Relaxed point defects in HgCN5H2 (P21/c)

Each is one defect in a periodic cell, named by the atoms that it adds and removes. Nearby atoms may have rearranged, and its site needn't be the most stable one. Unless it was free, the lattice is the bulk crystal's, which may come from another functional.

One interstitial C atom (C13H24Hg12N60, charge +2), loosely relaxed in r2SCAN+rVV10:
109
Lattice="-6.7696 0 6.3253 -8.4486 0 -6.5232 0 -13.0157 0" pbc="T T T"
N -7.469 -8.697 -5.678
H -6.858 -5.594 -5.287
N -7.371 -4.712 -5.332
N -7.074 -2.333 -5.242
N -6.588 -8.005 -5.024
C -6.687 -3.586 -4.975
N -6.166 -1.521 -4.656
N -10.311 -11.563 -4.391
N -10.587 -3.421 -4.306
N -5.571 -3.551 -4.229
N -10.296 -2.115 -4.114
N -5.268 -2.24 -4.049
H -9.678 -11.417 -3.607
Hg -9.448 -5.191 -3.576
Hg -9.511 -7.725 -3.35
H -8.891 -1.706 -2.923
N -3.257 -10.788 -2.44
N -8.09 -10.668 -2.374
N -8.043 -9.412 -2.356
N -12.943 -4.22 -2.144
N -8.028 -4.067 -2.115
N -2.868 -4.038 -2.056
N -8.236 -1.677 -2.134
N -3.136 -1.645 -2.06
H -12.694 -0.961 -2.108
N -12.441 -11.523 -1.968
H -7.716 -0.811 -1.955
N -2.382 -11.494 -1.787
C -12.552 -2.978 -1.836
C -7.611 -2.823 -1.831
C -2.433 -2.808 -1.769
C -11.948 -9.449 -1.674
H -7.116 -6.92 -1.651
C -6.918 -11.134 -1.597
C -6.869 -8.998 -1.585
N -12.053 -5.052 -1.551
N -7.129 -4.92 -1.578
N -11.529 -10.693 -1.41
N -11.271 -8.308 -1.351
H -11.804 -7.437 -1.362
N -6.681 -12.36 -1.296
N -6.588 -7.742 -1.336
N -6.202 -10.044 -1.187
N -11.451 -3.04 -1.069
N -6.479 -2.932 -1.115
N -6.201 -4.256 -0.973
N -11.165 -4.355 -0.909
H -5.832 -7.58 -0.676
H -10.63 -8.398 -0.552
Hg -4.981 -1.632 -0.388
Hg -10.411 -1.314 -0.261
Hg -14.955 -11.741 -0.085
Hg -10.028 -11.853 0.136
Hg -5.064 -11.815 0.065
H -14.733 -4.618 0.16
H -9.642 -4.679 0.294
H -4.552 -4.533 0.292
N -9.139 -8.843 0.7
N -8.828 -10.154 0.833
N -13.942 -10.014 0.775
N -4.107 -9.224 0.808
N -3.73 -10.523 1.033
N -8.992 -4.744 1.089
N -3.891 -4.582 1.071
N -8.699 -2.367 1.12
H -8.495 -5.629 1.171
H -3.384 -5.459 1.156
N -3.608 -2.194 1.192
N -8.242 -8.139 1.334
N -3.241 -8.463 1.373
C -8.304 -3.616 1.401
C -12.837 -10.083 1.536
C -3.237 -3.465 1.451
C -7.712 -10.207 1.579
N -7.753 -1.547 1.631
H -12.663 -12.113 1.767
C -2.594 -10.5 1.755
N -2.711 -1.381 1.795
H -7.55 -12.217 1.87
N -7.019 -11.344 1.898
N -12.18 -11.222 1.879
N -7.33 -8.961 1.891
N -12.46 -8.843 1.877
N -2.277 -9.216 1.969
H -2.29 -12.488 2.052
N -7.149 -3.568 2.089
N -6.83 -2.257 2.214
H -6.406 -11.252 2.722
H -11.515 -11.154 2.659
Hg -11.206 -5.283 2.759
Hg -6.119 -5.312 2.923
Hg -10.664 -7.737 3.146
Hg -5.718 -7.787 3.339
H -10.485 -1.731 3.412
H -5.37 -1.907 3.509
N -4.918 -10.822 3.97
N -9.703 -9.48 4.02
N -4.635 -9.508 4.136
N -4.759 -1.838 4.332
H -9.361 -0.775 4.305
C -8.599 -9.427 4.787
N -8.728 -4.883 4.803
H -8.412 -7.415 5.023
N -8.241 -10.676 5.115
N -7.917 -8.301 5.115
N -8.066 -2.88 5.261
N -7.791 -4.196 5.396
H -7.284 -8.365 5.921
Hg -6.846 -1.2 6.008

One interstitial C atom (C13H24Hg12N60, charge -2), loosely relaxed in r2SCAN+rVV10:
109
Lattice="-6.7696 0 6.3253 -8.4486 0 -6.5232 0 -13.0157 0" pbc="T T T"
Hg -8.235 -11.82 -6.196
N -7.436 -8.765 -5.652
N -7.334 -4.807 -5.358
N -7.01 -2.435 -5.386
H -6.84 -5.692 -5.268
N -6.539 -8.05 -5.042
C -6.649 -3.674 -5.04
H -5.818 -12.106 -4.428
N -10.541 -8.898 -4.43
N -10.398 -2.428 -4.384
H -10.725 -12.133 -4.321
N -10.202 -11.26 -4.334
N -5.549 -3.607 -4.275
H -9.504 -11.131 -3.562
Hg -9.595 -5.427 -3.59
H -8.977 -2.467 -3.077
Hg -8.879 -7.772 -2.899
Hg -4.066 -7.759 -2.949
H -3.798 -1.823 -2.858
H -7.528 -0.254 -2.624
N -8.134 -10.775 -2.411
N -3.146 -10.801 -2.417
N -8.353 -2.189 -2.319
N -6.755 -12.745 -2.22
N -7.855 -9.435 -2.091
N -7.813 -4.518 -2.1
N -12.98 -3.986 -2.144
N -3.14 -1.748 -2.073
H -12.694 -0.729 -2.125
C -7.025 -11.461 -2.003
N -12.559 -11.356 -2.025
N -2.914 -4.126 -1.959
H -2.651 -0.862 -1.973
C -12.533 -2.745 -1.882
C -7.634 -3.205 -1.843
C -12.106 -9.274 -1.7
C -2.494 -2.876 -1.707
N -12.066 -4.829 -1.607
C -6.663 -9.406 -1.493
H -11.938 -7.245 -1.453
N -6.114 -10.618 -1.381
N -11.67 -10.515 -1.449
N -6.854 -5.182 -1.435
N -2.006 -4.955 -1.398
N -11.475 -8.141 -1.326
H -1.694 -7.393 -1.16
N -11.385 -2.806 -1.192
N -5.993 -8.254 -1.132
H -6.551 -7.399 -1.123
N -11.124 -4.123 -1.044
N -6.563 -3.082 -1.014
N -1.35 -2.94 -0.998
Hg -9.677 -1.092 -0.903
N -6.108 -4.333 -0.779
N -1.076 -4.255 -0.822
H -10.793 -8.207 -0.563
Hg -5.758 -1.099 -0.526
H -5.4 -8.367 -0.304
H -0.516 -8.332 -0.316
Hg -9.929 -11.656 -0.229
Hg -0.231 -1.257 -0.159
H -14.731 -4.727 0.162
H -9.657 -4.481 0.244
Hg -4.744 -11.936 0.4
H -4.748 -4.891 0.356
N -9.247 -8.58 0.63
N -13.887 -10.073 0.806
N -9.013 -9.898 0.83
N -3.946 -8.845 0.974
N -3.62 -10.145 1.143
H -8.51 -5.452 1.092
N -4.09 -4.986 1.147
N -9.029 -4.577 1.053
N -3.845 -2.61 1.087
N -8.77 -2.198 1.148
N -8.319 -7.886 1.214
H -3.568 -5.858 1.214
C -3.408 -3.834 1.401
C -8.38 -3.445 1.438
C -12.755 -10.119 1.532
N -3.036 -8.107 1.542
N -12.873 -1.602 1.503
C -7.88 -9.969 1.551
N -2.907 -1.764 1.56
H -7.739 -11.993 1.823
N -12.05 -11.24 1.827
C -2.473 -10.157 1.844
N -12.383 -8.868 1.834
N -7.436 -8.728 1.804
N -7.888 -1.381 1.773
N -7.253 -11.106 1.929
N -2.241 -3.752 2.061
N -7.294 -3.397 2.231
N -12.004 -2.289 2.166
N -7.011 -2.086 2.419
H -11.404 -11.141 2.619
H -6.579 -11.044 2.697
Hg -11.226 -5.298 2.87
Hg -6.164 -5.111 3.002
Hg -5.905 -7.626 3.316
H -5.403 -1.669 3.529
N -5.045 -10.67 3.915
N -9.655 -9.484 4.082
N -4.791 -9.352 4.101
N -4.756 -1.605 4.321
N -9.024 -11.482 4.556
C -8.564 -9.407 4.86
N -8.152 -10.64 5.168
N -7.922 -8.254 5.207

One interstitial C atom (C13H24Hg12N60, charge -1, atomic moments summing to 0.7 μB), relaxed in r2SCAN+rVV10:
109
Lattice="-6.7696 0 6.3253 -8.4486 0 -6.5232 0 -13.0157 0" pbc="T T T"
Hg -8.226 -11.811 -6.316
H -7.978 -4.683 -6.152
N -7.437 -8.777 -5.666
N -7.028 -2.388 -5.369
H -6.852 -5.641 -5.268
N -7.361 -4.761 -5.337
N -6.544 -8.071 -5.038
C -6.674 -3.627 -5.021
N -10.352 -11.34 -4.463
N -10.635 -3.67 -4.381
N -10.36 -2.344 -4.301
N -5.578 -3.565 -4.248
H -9.667 -11.233 -3.701
Hg -9.523 -5.356 -3.565
Hg -3.986 -7.725 -3.066
Hg -9.02 -7.797 -3.049
H -8.875 -2.402 -3.01
H -3.847 -1.82 -2.805
H -7.424 -0.223 -2.797
N -8.106 -10.778 -2.604
N -6.689 -12.702 -2.33
N -7.908 -9.49 -2.268
N -8.25 -2.15 -2.243
C -7.001 -11.456 -2.104
N -7.796 -4.507 -2.068
N -12.945 -3.989 -2.072
H -12.644 -0.731 -2.084
N -12.508 -11.357 -2.032
N -3.21 -1.749 -2.002
N -2.966 -4.128 -1.918
H -2.699 -0.872 -1.932
C -7.583 -3.206 -1.776
C -12.49 -2.748 -1.83
C -12.042 -9.278 -1.717
C -2.547 -2.88 -1.658
N -11.603 -10.52 -1.474
C -6.734 -9.409 -1.548
N -12.027 -4.833 -1.546
N -6.168 -10.598 -1.406
N -11.394 -8.145 -1.355
H -11.877 -7.253 -1.45
N -6.883 -5.223 -1.389
N -2.047 -4.957 -1.375
H -6.717 -7.371 -1.194
H -1.706 -7.382 -1.174
N -11.329 -2.811 -1.16
N -6.206 -8.251 -1.117
N -11.07 -4.129 -1.006
N -1.399 -2.946 -0.959
N -6.534 -3.149 -0.913
N -1.114 -4.26 -0.8
Hg -9.637 -1.108 -0.839
N -6.128 -4.42 -0.691
H -10.734 -8.217 -0.574
H -5.493 -8.33 -0.383
H -0.546 -8.341 -0.33
Hg -5.598 -1.3 -0.272
Hg -9.984 -11.698 -0.118
Hg -4.865 -11.939 0.313
H -9.63 -4.476 0.296
H -4.705 -4.864 0.463
N -9.196 -8.6 0.641
N -13.862 -10.082 0.742
N -8.928 -9.918 0.797
N -4.05 -8.877 0.858
N -3.738 -10.185 1.015
N -9.013 -4.571 1.113
H -8.487 -5.442 1.156
N -4.028 -4.926 1.239
N -3.812 -2.549 1.189
N -8.77 -2.193 1.23
N -8.296 -7.905 1.274
H -3.505 -5.797 1.31
C -12.721 -10.133 1.451
N -3.141 -8.16 1.45
C -3.36 -3.771 1.493
C -8.373 -3.439 1.515
N -12.889 -1.558 1.525
C -7.819 -9.988 1.553
H -12.495 -12.14 1.672
N -11.989 -11.254 1.709
C -2.601 -10.221 1.731
N -2.879 -1.689 1.654
N -12.366 -8.889 1.798
H -7.69 -12.005 1.854
N -7.172 -11.129 1.907
N -7.412 -8.746 1.858
N -7.899 -1.375 1.868
H -2.407 -12.224 2.032
N -2.211 -8.969 2.006
N -12.027 -2.251 2.195
N -7.292 -3.39 2.315
H -11.38 -11.182 2.536
N -7.02 -2.078 2.515
H -6.532 -11.053 2.705
Hg -11.251 -5.263 2.858
Hg -6.154 -5.099 3.091
Hg -5.873 -7.618 3.358
H -5.364 -1.67 3.589
N -9.95 -10.773 3.859
N -5 -10.666 3.923
N -9.681 -9.457 4.042
N -4.737 -9.349 4.102
N -4.71 -1.606 4.374
N -9.068 -11.467 4.507
C -8.592 -9.394 4.827
N -8.193 -10.635 5.124
N -7.946 -8.252 5.191
Hg -7.004 -1.263 6.122

One interstitial N atom (C12H24Hg12N61, charge +1), relaxed in r2SCAN+rVV10:
109
Lattice="-6.7696 0 6.3253 -8.4486 0 -6.5232 0 -13.0157 0" pbc="T T T"
Hg -8.291 -11.818 -6.374
H -7.896 -4.694 -5.984
N -7.506 -8.773 -5.636
N -7.203 -10.091 -5.537
N -7.267 -4.755 -5.172
H -6.763 -5.638 -5.099
N -6.988 -2.377 -5.148
N -6.601 -8.088 -5.004
C -6.589 -3.621 -4.852
N -6.078 -1.545 -4.592
N -5.468 -3.557 -4.113
N -10.509 -3.297 -4.135
N -5.172 -2.241 -3.973
N -10.272 -1.969 -3.995
H -10.074 -10.958 -3.885
Hg -9.676 -7.494 -3.483
Hg -9.351 -4.991 -3.359
H -8.676 -1.806 -2.773
N -8.762 -10.35 -2.737
N -8.208 -9.205 -2.49
N -8.252 -11.498 -2.331
N -13.144 -1.849 -2.077
N -12.479 -11.567 -2.021
N -12.916 -4.232 -1.987
N -8.001 -1.785 -2
N -2.982 -1.841 -1.981
H -12.623 -0.974 -2.023
H -7.444 -0.938 -1.954
N -7.004 -11.492 -1.871
N -7.827 -4.171 -1.895
N -2.743 -4.226 -1.91
C -12 -9.484 -1.754
C -7.073 -9.209 -1.728
C -12.498 -2.988 -1.716
C -7.379 -2.935 -1.655
N -6.39 -10.388 -1.58
C -2.33 -2.984 -1.628
N -11.589 -10.722 -1.447
N -11.339 -8.333 -1.434
H -11.888 -7.471 -1.424
H -7.003 -7.192 -1.358
N -12.03 -5.07 -1.403
N -1.853 -5.064 -1.327
N -6.941 -5.03 -1.339
N -6.573 -8.113 -1.224
N -11.382 -3.06 -0.969
N -1.219 -3.052 -0.876
N -6.242 -3.035 -0.946
N -11.117 -4.379 -0.792
N -5.996 -4.353 -0.766
N -0.947 -4.369 -0.708
H -10.68 -8.405 -0.65
H -5.726 -8.197 -0.627
Hg -5.124 -1.326 -0.27
Hg -10.294 -1.339 -0.177
Hg -4.794 -11.863 0.024
Hg -10.052 -11.841 0.077
N -4.246 -8.673 0.39
H -9.566 -4.712 0.406
H -4.41 -4.548 0.483
N -3.949 -9.973 0.616
N -9.163 -8.768 0.6
N -8.836 -10.082 0.679
N -3.392 -7.935 1.021
N -8.924 -4.77 1.205
N -8.643 -2.392 1.204
N -8.277 -8.08 1.261
H -8.414 -5.65 1.276
H -3.232 -5.432 1.342
N -3.784 -4.579 1.293
N -3.596 -2.193 1.31
C -7.726 -10.155 1.441
C -2.871 -10.002 1.411
C -12.84 -10.168 1.511
C -8.247 -3.633 1.517
C -3.161 -3.417 1.627
H -12.643 -12.2 1.712
H -7.558 -12.175 1.692
N -7.05 -11.291 1.748
N -2.511 -8.738 1.67
N -7.73 -1.551 1.744
H -2.68 -12.017 1.78
N -12.159 -11.307 1.809
N -2.216 -11.11 1.82
N -7.358 -8.914 1.794
N -12.452 -8.93 1.851
N -2.739 -1.315 1.881
N -7.12 -3.558 2.245
N -6.823 -2.241 2.366
H -11.487 -11.245 2.583
H -6.417 -11.226 2.556
Hg -11.101 -5.281 2.93
Hg -5.991 -5.283 3.002
Hg -10.697 -7.783 3.141
Hg -5.772 -7.802 3.277
H -10.376 -1.913 3.533
H -5.323 -1.918 3.637
N -9.931 -10.851 3.744
N -4.936 -10.881 3.871
N -9.643 -9.537 3.907
N -4.662 -9.562 4.017
N -9.043 -11.552 4.382
H -9.22 -0.972 4.384
C -8.544 -9.476 4.678
N -8.153 -10.722 4.974
N -7.886 -8.341 5.041
H -8.401 -7.462 4.992
H -7.277 -8.421 5.864
Hg -6.879 -1.313 6.193

One interstitial N atom (C12H24Hg12N61, charge +3), relaxed in r2SCAN+rVV10:
109
Lattice="-6.7696 0 6.3253 -8.4486 0 -6.5232 0 -13.0157 0" pbc="T T T"
H -7.909 -4.602 -6.085
N -7.258 -4.669 -5.296
N -7.039 -2.284 -5.177
C -6.606 -3.532 -4.943
N -6.131 -1.45 -4.617
N -10.669 -3.418 -4.253
N -10.379 -2.11 -4.097
H -9.813 -11.417 -3.95
Hg -9.517 -5.136 -3.678
Hg -9.133 -7.615 -3.458
H -8.786 -1.868 -2.878
N -8.469 -10.685 -2.781
N -8.135 -9.379 -2.71
N -3.338 -10.732 -2.369
N -3.059 -9.413 -2.226
N -13 -9.311 -2.195
N -7.623 -11.371 -2.087
N -7.929 -4.231 -2.136
N -8.161 -1.844 -2.064
C -7.029 -9.289 -1.953
N -12.93 -4.07 -2.025
N -3.066 -1.775 -2.019
N -13.163 -1.687 -2.036
H -7.608 -0.991 -2
N -2.838 -4.159 -1.935
H -2.55 -0.9 -1.93
H -12.656 -0.809 -1.925
N -12.416 -11.349 -1.804
H -6.808 -7.248 -1.828
C -7.518 -3.01 -1.777
N -2.437 -11.426 -1.729
N -6.331 -8.149 -1.713
C -2.424 -2.916 -1.652
C -12.505 -2.834 -1.728
C -11.812 -9.293 -1.562
N -7.049 -5.104 -1.599
N -6.703 -10.524 -1.547
C -1.946 -9.342 -1.474
N -12.018 -4.92 -1.508
N -11.435 -10.556 -1.32
N -11.079 -8.182 -1.295
H -11.566 -7.284 -1.297
N -1.973 -4.993 -1.317
N -1.551 -10.589 -1.156
H -1.765 -7.313 -1.234
N -6.414 -3.131 -1.019
N -11.355 -2.927 -1.037
H -5.749 -8.151 -0.881
N -6.144 -4.454 -0.928
N -11.076 -4.241 -0.916
N -1.334 -2.982 -0.868
Hg -5.2 -11.992 -0.709
N -1.077 -4.298 -0.676
H -10.412 -8.282 -0.529
H -0.649 -8.291 -0.327
Hg -5.158 -1.491 -0.313
Hg -10.186 -1.259 -0.272
Hg -15.048 -11.766 -0.134
Hg -10.017 -11.781 0.167
H -9.517 -4.489 0.259
H -4.651 -4.609 0.428
N -14.232 -8.744 0.545
N -13.968 -10.057 0.732
N -8.86 -8.839 0.765
N -7.775 -8.174 0.869
H -8.32 -5.429 1.047
N -8.7 -10.137 1.091
N -13.275 -8.043 1.087
H -13.501 -5.54 1.075
N -8.877 -4.579 1.059
N -4.013 -4.635 1.232
N -8.613 -2.2 1.217
N -4.493 -9.214 1.318
N -6.796 -9.085 1.251
N -5.585 -8.5 1.252
H -3.461 -5.487 1.289
N -3.768 -2.248 1.296
N -4.257 -10.521 1.358
C -12.809 -10.121 1.411
C -7.418 -10.326 1.451
C -8.235 -3.456 1.472
N -12.36 -8.875 1.625
N -3.355 -8.432 1.571
C -3.358 -3.495 1.559
H -12.661 -12.143 1.731
C -2.95 -10.559 1.729
N -12.156 -11.255 1.783
N -2.426 -9.265 1.825
N -2.852 -1.415 1.84
N -6.889 -11.436 1.923
N -7.734 -1.396 1.858
H -2.597 -12.577 1.953
H -7.446 -12.302 1.954
N -2.219 -11.61 2.016
N -12.235 -3.466 2.092
N -7.15 -3.426 2.263
N -11.966 -2.151 2.275
H -6.027 -11.388 2.469
N -6.86 -2.121 2.486
H -11.532 -11.16 2.591
Hg -11.054 -5.188 2.734
Hg -10.767 -7.704 3.024
Hg -6.208 -5.121 3.166
H -10.446 -1.834 3.479
H -5.363 -1.736 3.69
Hg -5.659 -7.475 3.934
N -4.906 -10.616 4.196
N -8.054 -8.209 5.196
Hg -6.918 -1.288 6.189

One interstitial N atom (C12H24Hg12N61, charge +2, atomic moments summing to 0.7 μB), loosely relaxed in r2SCAN+rVV10:
109
Lattice="-6.7696 0 6.3253 -8.4486 0 -6.5232 0 -13.0157 0" pbc="T T T"
N -7.238 -4.695 -5.297
N -7.022 -2.31 -5.189
C -6.584 -3.553 -4.952
N -6.116 -1.473 -4.63
N -10.66 -3.45 -4.268
N -10.381 -2.136 -4.125
H -9.906 -11.409 -4
Hg -9.473 -5.161 -3.69
Hg -9.2 -7.666 -3.517
H -8.77 -1.884 -2.897
N -8.479 -10.722 -2.815
N -8.158 -9.412 -2.747
N -3.355 -10.731 -2.312
N -3.08 -9.409 -2.164
N -12.983 -9.326 -2.194
N -7.902 -4.242 -2.156
N -7.634 -11.395 -2.108
N -8.147 -1.856 -2.083
C -7.062 -9.307 -1.981
N -12.877 -4.113 -2.019
N -3.061 -1.783 -2.007
N -13.118 -1.731 -2.038
H -7.595 -1.003 -2.027
H -6.857 -7.266 -1.883
N -2.823 -4.164 -1.927
H -12.605 -0.856 -1.943
H -2.54 -0.911 -1.924
N -12.372 -11.351 -1.793
C -7.498 -3.019 -1.794
N -2.431 -11.42 -1.7
N -6.372 -8.158 -1.745
C -12.454 -2.875 -1.734
N -6.728 -10.534 -1.561
C -11.789 -9.29 -1.575
N -7.022 -5.113 -1.613
C -2.409 -2.922 -1.645
N -11.958 -4.961 -1.501
C -1.948 -9.339 -1.442
N -11.394 -10.544 -1.322
N -11.062 -8.168 -1.328
H -11.557 -7.275 -1.333
N -1.953 -4.998 -1.314
H -1.772 -7.308 -1.195
N -1.535 -10.582 -1.145
N -6.399 -3.136 -1.029
N -11.303 -2.961 -1.046
H -5.837 -8.139 -0.883
N -6.124 -4.46 -0.939
N -11.021 -4.279 -0.917
N -1.314 -2.988 -0.869
N -1.053 -4.304 -0.682
Hg -5.24 -11.964 -0.62
H -10.396 -8.261 -0.559
H -0.654 -8.284 -0.301
Hg -5.17 -1.469 -0.304
Hg -10.175 -1.27 -0.276
Hg -14.995 -11.774 -0.115
Hg -9.983 -11.799 0.197
H -14.648 -4.624 0.23
H -9.486 -4.525 0.265
H -4.642 -4.657 0.433
N -14.205 -8.724 0.534
N -13.939 -10.037 0.72
N -8.92 -8.824 0.72
N -7.847 -8.14 0.799
H -8.284 -5.463 1.048
N -8.742 -10.1 1.117
N -13.252 -8.025 1.083
H -13.477 -5.565 1.064
N -8.845 -4.615 1.065
N -6.862 -9.018 1.23
N -5.658 -8.387 1.238
N -4.009 -4.684 1.24
N -8.602 -2.236 1.231
N -4.33 -10.418 1.333
N -4.547 -9.098 1.315
H -3.458 -5.536 1.301
N -3.772 -2.297 1.28
C -12.788 -10.101 1.411
C -7.457 -10.247 1.494
C -8.209 -3.488 1.48
N -12.339 -8.857 1.629
N -3.437 -8.351 1.582
C -3.352 -3.538 1.552
H -12.655 -12.115 1.742
C -3.025 -10.475 1.71
N -12.136 -11.236 1.789
N -2.49 -9.206 1.824
N -2.861 -1.45 1.813
H -2.711 -12.506 1.9
N -7.728 -1.425 1.874
N -2.32 -11.556 1.977
N -6.922 -11.339 2.013
H -7.486 -12.192 2.064
N -12.211 -3.485 2.077
N -7.121 -3.453 2.266
N -11.946 -2.168 2.26
N -6.845 -2.143 2.495
H -6.072 -11.278 2.575
H -11.534 -11.142 2.613
Hg -11.045 -5.203 2.744
Hg -10.78 -7.711 3.084
Hg -6.172 -5.132 3.195
H -10.434 -1.845 3.489
H -5.317 -1.779 3.691
Hg -5.669 -7.5 3.964
N -4.877 -10.635 4.21
N -8.053 -8.201 5.219
Hg -6.932 -1.265 6.175

One interstitial H atom (C12H25Hg12N60, charge -2, atomic moments summing to 0.7 μB), loosely relaxed in r2SCAN+rVV10:
109
Lattice="-6.7696 0 6.3253 -8.4486 0 -6.5232 0 -13.0157 0" pbc="T T T"
Hg -8.411 -11.785 -6.339
H -7.881 -4.769 -5.961
N -7.467 -8.74 -5.756
N -7.219 -4.84 -5.179
H -6.72 -5.726 -5.118
N -6.965 -2.462 -5.142
C -6.549 -3.704 -4.859
N -10.332 -10.927 -4.705
H -6.023 -12.183 -4.581
N -10.395 -8.52 -4.613
N -6.052 -1.623 -4.598
N -5.409 -3.631 -4.149
N -10.357 -3.473 -4.091
N -10.106 -2.155 -3.876
H -9.839 -10.932 -3.806
H -4.846 -11.281 -3.716
Hg -4.303 -5.368 -3.323
Hg -9.326 -5.172 -3.152
Hg -4.075 -7.88 -2.979
Hg -9.116 -7.674 -2.823
H -3.643 -1.919 -2.699
H -8.593 -1.75 -2.715
N -8.368 -10.809 -2.477
N -3.357 -10.981 -2.448
N -8.038 -9.512 -2.285
N -12.759 -11.635 -2.153
H -12.697 -0.945 -2.077
N -12.953 -4.207 -2.015
N -7.434 -11.552 -1.947
C -12.357 -9.527 -1.903
N -2.681 -4.22 -1.948
N -7.647 -4.023 -1.866
N -2.967 -1.845 -1.933
N -7.952 -1.656 -1.918
H -2.486 -0.949 -1.864
H -7.479 -0.753 -1.859
N -2.455 -11.686 -1.843
N -11.842 -10.749 -1.681
H -12.294 -7.506 -1.714
C -12.528 -2.962 -1.744
C -6.877 -9.513 -1.616
N -11.734 -8.349 -1.628
C -2.301 -2.98 -1.609
C -7.245 -2.774 -1.589
N -12.055 -5.04 -1.452
N -6.478 -10.771 -1.408
N -6.163 -8.394 -1.28
H -6.679 -7.515 -1.277
N -6.721 -4.845 -1.319
N -11.398 -3.033 -1.018
N -11.127 -4.35 -0.855
N -6.107 -2.813 -0.882
H -11.079 -8.353 -0.835
N -1.195 -3.056 -0.849
N -5.808 -4.123 -0.733
H -5.558 -8.493 -0.462
Hg -10.364 -11.813 -0.298
Hg -10.143 -1.341 -0.205
Hg -0.086 -1.31 -0.058
Hg -4.969 -0.903 -0.026
N -9.645 -8.653 0.232
N -3.321 -8.17 0.283
N -3.19 -9.504 0.394
H -9.617 -4.705 0.369
N -9.41 -9.96 0.494
H -4.318 -4.559 0.5
Hg -5.123 -11.373 0.727
N -13.98 -10.062 0.705
N -8.813 -7.93 0.921
N -13.345 -8.075 1.239
N -2.568 -7.575 1.178
H -8.492 -5.699 1.183
N -8.973 -4.802 1.162
N -3.619 -4.661 1.243
N -8.668 -2.432 1.206
H -3.107 -5.545 1.274
C -8.39 -9.989 1.366
H -5.448 -9.681 1.351
C -2.348 -9.692 1.41
N -3.434 -2.282 1.408
C -12.89 -10.163 1.484
C -8.277 -3.681 1.502
H -8.222 -12.02 1.66
H -2.567 -11.68 1.748
N -8.021 -8.733 1.654
C -3.011 -3.532 1.66
N -12.25 -11.323 1.8
N -7.818 -11.11 1.848
N -12.478 -8.937 1.826
N -7.766 -1.603 1.786
N -2.564 -1.458 2.036
Hg -5.689 -8.053 2.179
N -7.167 -3.632 2.252
N -11.897 -2.313 2.322
N -6.878 -2.32 2.407
H -7.153 -11.052 2.617
Hg -5.949 -5.57 3.038
H -5.403 -1.934 3.642
N -5.314 -10.97 3.871
N -9.736 -9.685 3.885
N -5.102 -9.646 4.029
N -4.753 -1.832 4.433
C -8.563 -9.632 4.54
H -8.331 -7.626 4.719
N -7.845 -8.516 4.769
N -8.223 -10.876 4.902
N -8.547 -5.059 4.932
H -7.12 -8.562 5.485
N -7.663 -4.373 5.589

Hg in place of one C atom (C11H24Hg13N60, charge +3, atomic moments summing to 0.7 μB), relaxed in r2SCAN+rVV10:
108
Lattice="-6.7696 0 6.3253 -8.4486 0 -6.5232 0 -13.0157 0" pbc="T T T"
H -8.379 -5.175 -5.94
N -7.332 -10.204 -5.53
H -8.431 -6.77 -5.456
N -7.271 -3.119 -5.28
N -8.158 -5.829 -5.166
N -7.586 -2.098 -4.97
N -10.429 -11.126 -4.628
Hg -6.129 -5.931 -4.548
H -6.182 -12.255 -4.353
N -10.644 -3.421 -4.181
N -10.341 -2.106 -4.038
H -9.817 -11.028 -3.802
N -4.864 -2.426 -3.755
N -5.147 -1.352 -3.762
H -4.896 -11.319 -3.681
Hg -9.511 -5.13 -3.415
Hg -4.386 -7.783 -3.266
Hg -9.491 -7.733 -2.903
H -8.84 -1.775 -2.801
N -3.382 -10.529 -2.597
N -8.366 -10.623 -2.468
N -8.041 -9.313 -2.36
H -12.324 -1.122 -2.375
N -7.864 -4.117 -2.054
N -12.419 -11.539 -2.034
N -2.575 -4.03 -1.957
N -8.161 -1.735 -2.029
N -7.443 -11.328 -1.881
N -12.881 -4.285 -1.9
N -2.727 -1.604 -1.926
H -7.673 -0.846 -1.918
C -11.984 -9.461 -1.708
C -6.89 -9.261 -1.675
C -12.415 -3.049 -1.733
C -7.47 -2.868 -1.749
N -6.913 -4.947 -1.555
H -2.278 -0.806 -1.478
N -11.56 -10.694 -1.421
N -6.499 -10.502 -1.376
N -6.165 -8.116 -1.414
H -6.715 -7.253 -1.365
N -11.339 -8.299 -1.338
H -11.92 -7.456 -1.323
N -12.104 -5.076 -1.136
N -6.305 -2.931 -1.078
N -5.989 -4.244 -0.976
N -11.38 -3.055 -0.883
H -5.529 -8.213 -0.603
H -10.743 -8.392 -0.498
N -11.205 -4.344 -0.524
Hg -10.231 -1.246 -0.277
Hg -5.194 -1.168 -0.297
Hg -4.904 -11.675 0.046
Hg -9.96 -11.754 0.057
Hg -0.292 -11.727 0.094
H -4.501 -4.559 0.317
H -9.515 -4.694 0.435
N -14.276 -8.9 0.511
N -4.068 -8.617 0.647
N -9.227 -8.693 0.693
N -8.922 -10.005 0.833
N -3.775 -9.928 0.816
N -13.277 -8.242 0.994
N -3.887 -4.627 1.136
N -3.569 -2.246 1.12
H -8.32 -5.633 1.226
H -3.384 -5.511 1.211
N -8.859 -4.762 1.224
N -8.623 -2.373 1.242
N -8.303 -7.986 1.277
N -3.176 -7.903 1.266
C -12.947 -10.306 1.482
C -7.771 -10.062 1.529
C -8.168 -3.606 1.497
C -3.231 -3.489 1.489
C -2.665 -9.977 1.564
N -12.418 -9.077 1.619
N -7.692 -1.524 1.741
H -7.577 -12.077 1.772
N -7.082 -11.189 1.839
N -7.373 -8.812 1.805
N -2.709 -1.412 1.755
H -2.551 -11.975 1.932
N -12.355 -11.442 1.895
N -2.273 -8.727 1.851
N -7.005 -3.531 2.155
N -6.732 -2.212 2.291
H -6.425 -11.127 2.625
Hg -5.908 -5.299 2.918
Hg -10.683 -5.072 3.014
Hg -5.729 -7.812 3.226
H -5.017 -2.075 3.334
H -9.6 -1.412 3.408
N -4.876 -10.847 3.858
N -9.801 -9.223 3.904
N -4.629 -9.532 4.043
N -4.519 -1.915 4.222
N -9.289 -11.267 4.341
C -8.687 -9.211 4.656
C -8.888 -2.801 4.682
N -8.357 -10.481 4.931
N -8.476 -4.92 4.912
N -7.961 -8.133 5.018
H -8.382 -7.207 4.972
Hg -6.359 -0.916 5.339
N -7.775 -2.931 5.411
N -7.556 -4.251 5.537
H -7.3 -8.293 5.783
